Relaxed structures: F-43m CuBr(100) on Fm-3m Ar(100)

4 cells of CuBr(100) on 5 of Ar(100), with [01-1] along [01-3]; the film is strained by +2.9% and +2.9% in the plane and −4.9% along its normal. The learned potential PET-MAD placed the film on the substrate, for up to three pairs of terminations. DFT then relaxed up to 6 Å on each side of the interface, with the rest of the substrate held and the rest of the film rigid, and the same atoms of each slab alone.

The interface (35 Ar, 32 Br and 32 Cu atoms), relaxed in r2SCAN+rVV10:
99
Lattice="3.6603 7.3206 0 -7.3206 3.6603 0 0 0 51.84" pbc="T T F"
Ar -3.716 3.652 6.662
Ar -0.056 3.652 6.662
Ar -3.716 7.312 6.662
Ar -0.056 7.312 6.662
Ar 3.604 7.312 6.662
Ar -1.859 1.823 9.402
Ar -5.52 5.484 9.402
Ar -1.859 5.484 9.402
Ar 1.801 5.484 9.402
Ar -1.859 9.144 9.402
Ar 0 0 12.13
Ar -3.66 3.66 12.13
Ar 0 3.66 12.13
Ar -3.66 7.321 12.13
Ar 0 7.321 12.13
Ar -1.83 1.83 14.718
Ar -5.49 5.49 14.718
Ar -1.83 5.49 14.718
Ar 1.83 5.49 14.718
Ar -1.83 9.151 14.718
Ar 0 0 17.306
Ar -3.66 3.66 17.306
Ar 0 3.66 17.306
Ar -3.66 7.321 17.306
Ar 0 7.321 17.306
Ar -5.403 5.509 20.041
Ar -1.71 5.462 20.038
Ar -1.706 9.131 19.997
Ar -1.732 1.805 20.112
Ar 1.902 5.473 20.126
Ar -7.082 3.579 22.678
Ar -3.505 3.723 22.727
Ar -3.389 7.308 22.735
Ar 0.13 3.609 23.118
Ar 0.343 7.32 23.086
Br 0.325 1.16 26.208
Br -3.211 2.346 26.213
Br -1.738 6.194 26.195
Br -4.827 8.299 26.193
Cu -5.107 3.579 26.458
Cu 0.376 5.41 26.53
Cu 1.149 3.136 27.536
Cu -2.841 4.357 27.497
Cu -0.385 7.686 27.537
Cu -3.723 10.131 27.493
Br -0.739 3.663 28.957
Br -4.372 5.534 28.96
Br 1.508 7.17 28.957
Br -2.182 8.963 28.956
Cu -5.104 3.585 30.237
Cu 0.386 5.416 30.227
Cu -1.444 1.756 30.308
Cu -3.273 7.248 30.307
Br 0.385 0.84 31.622
Br -3.275 2.671 31.622
Br 2.216 4.501 31.622
Br -1.445 6.331 31.622
Cu 1.3 2.671 32.959
Cu -2.36 4.501 32.959
Cu 3.131 6.331 32.959
Cu -0.53 8.161 32.959
Br -0.53 3.586 34.297
Br -4.19 5.416 34.297
Br 1.3 7.246 34.297
Br -2.36 9.076 34.297
Cu -1.445 1.756 35.634
Cu -5.105 3.586 35.634
Cu 0.385 5.416 35.634
Cu -3.275 7.246 35.634
Br 0.385 0.84 36.971
Br -3.275 2.671 36.971
Br 2.216 4.501 36.971
Br -1.445 6.331 36.971
Cu 1.3 2.671 38.309
Cu -2.36 4.501 38.309
Cu 3.131 6.331 38.309
Cu -0.53 8.161 38.309
Br -0.53 3.586 39.646
Br -4.19 5.416 39.646
Br 1.3 7.246 39.646
Br -2.36 9.076 39.646
Cu -1.445 1.756 40.984
Cu -5.105 3.586 40.984
Cu 0.385 5.416 40.984
Cu -3.275 7.246 40.984
Br 0.366 0.791 42.304
Br -3.306 2.625 42.304
Br 2.185 4.455 42.304
Br -1.465 6.281 42.304
Cu 1.062 2.544 43.822
Cu -2.302 4.257 43.782
Cu -0.768 8.035 43.822
Cu -4.132 9.747 43.782
Cu -1.352 2.013 44.718
Cu -3.183 7.503 44.718
Br -4.167 5.459 44.947
Br 1.324 7.289 44.947
Br -0.328 3.995 45.163
Br -2.158 9.486 45.163

The strained slab of F-43m CuBr(100) alone (32 Br and 32 Cu atoms), relaxed in r2SCAN+rVV10:
64
Lattice="3.6603 7.3206 0 -7.3206 3.6603 0 0 0 32" pbc="T T F"
Br 0.328 1.153 6.516
Br -3.207 2.364 6.52
Br -1.719 6.197 6.519
Br -4.808 8.299 6.519
Cu -5.097 3.594 6.834
Cu 0.398 5.421 6.832
Cu 1.141 3.137 7.831
Cu -2.819 4.357 7.836
Cu -0.358 7.7 7.838
Cu -3.711 10.143 7.838
Br -0.728 3.665 9.275
Br -4.369 5.536 9.275
Br 1.517 7.173 9.276
Br -2.168 8.956 9.276
Cu -1.44 1.761 10.629
Cu -5.103 3.587 10.55
Cu 0.39 5.422 10.552
Cu -3.272 7.247 10.629
Br 0.39 0.844 11.943
Br -3.27 2.674 11.943
Br 2.22 4.504 11.943
Br -1.44 6.334 11.943
Cu 1.305 2.674 13.281
Cu -2.355 4.504 13.281
Cu 3.135 6.334 13.281
Cu -0.525 8.165 13.281
Br -0.525 3.589 14.618
Br -4.185 5.419 14.618
Br 1.305 7.249 14.618
Br -2.355 9.08 14.618
Cu -1.44 1.759 15.955
Cu -5.1 3.589 15.955
Cu 0.39 5.419 15.955
Cu -3.27 7.249 15.955
Br 0.39 0.844 17.293
Br -3.27 2.674 17.293
Br 2.22 4.504 17.293
Br -1.44 6.334 17.293
Cu 1.305 2.674 18.63
Cu -2.355 4.504 18.63
Cu 3.135 6.334 18.63
Cu -0.525 8.165 18.63
Br -0.525 3.589 19.968
Br -4.185 5.419 19.968
Br 1.305 7.249 19.968
Br -2.355 9.08 19.968
Cu -1.44 1.759 21.305
Cu -5.1 3.589 21.305
Cu 0.39 5.419 21.305
Cu -3.27 7.249 21.305
Br 0.37 0.794 22.625
Br -3.301 2.628 22.625
Br 2.19 4.458 22.625
Br -1.46 6.285 22.625
Cu 1.067 2.548 24.144
Cu -2.297 4.26 24.104
Cu -0.763 8.038 24.144
Cu -4.127 9.751 24.104
Cu -1.347 2.016 25.039
Cu -3.178 7.507 25.039
Br -4.162 5.462 25.268
Br 1.329 7.292 25.268
Br -0.323 3.999 25.485
Br -2.153 9.489 25.485
